Relaxed crystal structures

Nb3SiTe6 (Pnma), relaxed in r2SCAN+rVV10:
{"group": "Pnma", "cell": {"a": 6.382, "b": 14.154, "c": 11.582}, "sites": [["Nb", "4c", 0.0294, 0.25, 0.1883], ["Nb", "4c", 0.3047, 0.25, 0.5319], ["Nb", "4c", 0.333, 0.25, 0.8361], ["Si", "4c", 0.4244, 0.25, 0.0748], ["Te", "8d", 0.1462, 0.1219, 0.9989], ["Te", "8d", 0.1529, 0.1165, 0.6824], ["Te", "8d", 0.201, 0.1184, 0.3449]]}

Th3IrTe2 (P4/mmm), relaxed in r2SCAN+rVV10:
{"group": "P4/mmm", "cell": {"a": 3.666, "c": 11.846}, "sites": [["Ir", "1a", 0, 0, 0], ["Th", "2h", 0.5, 0.5, 0.1447], ["Th", "1d", 0.5, 0.5, 0.5], ["Te", "2g", 0, 0, 0.3331]]}
